Relaxed crystal structures

Pr2BiN (P4/nmm), relaxed in r2SCAN+rVV10:
{"group": "P4/nmm", "origin": 2, "cell": {"a": 4.749, "c": 9.439}, "sites": [["Pr", "2a", 0.75, 0.25, 0], ["Pr", "2c", 0.25, 0.25, 0.3267], ["Bi", "2c", 0.25, 0.25, 0.6952], ["N", "2c", 0.25, 0.25, 0.0838]]}

Nb2CN (R-3m), relaxed in r2SCAN+rVV10:
{"group": "R-3m", "cell": {"a": 3.146, "c": 15.44}, "sites": [["Nb", "6c", 0, 0, 0.2564], ["C", "3a", 0, 0, 0], ["N", "3b", 0, 0, 0.5]]}

Nb2PN (P63/mmc), relaxed in r2SCAN+rVV10:
{"group": "P6_3/mmc", "cell": {"a": 3.293, "c": 11.397}, "sites": [["Nb", "4f", "1/3", "2/3", 0.0968], ["P", "2d", "1/3", "2/3", 0.75], ["N", "2a", 0, 0, 0]]}

Nb2PN (P-6m2), relaxed in r2SCAN+rVV10:
{"group": "P-6m2", "cell": {"a": 3.112, "c": 6.306}, "sites": [["Nb", "2g", 0, 0, 0.2265], ["N", "1c", "1/3", "2/3", 0], ["P", "1d", "1/3", "2/3", 0.5]]}

Zr2PN (P63/mmc), relaxed in r2SCAN+rVV10:
{"group": "P6_3/mmc", "cell": {"a": 3.409, "c": 11.989}, "sites": [["Zr", "4f", "1/3", "2/3", 0.102], ["P", "2d", "1/3", "2/3", 0.75], ["N", "2a", 0, 0, 0]]}

Nb2CN (P-6m2), relaxed in r2SCAN+rVV10:
{"group": "P-6m2", "cell": {"a": 2.998, "c": 5.718}, "sites": [["Nb", "2g", 0, 0, 0.2524], ["N", "1c", "1/3", "2/3", 0], ["C", "1d", "1/3", "2/3", 0.5]]}

Zr2CN (P4/mmm), relaxed in r2SCAN+rVV10:
{"group": "P4/mmm", "cell": {"a": 3.283, "c": 4.638}, "sites": [["Zr", "1a", 0, 0, 0], ["Zr", "1d", 0.5, 0.5, 0.5], ["C", "1c", 0.5, 0.5, 0], ["N", "1b", 0, 0, 0.5]]}
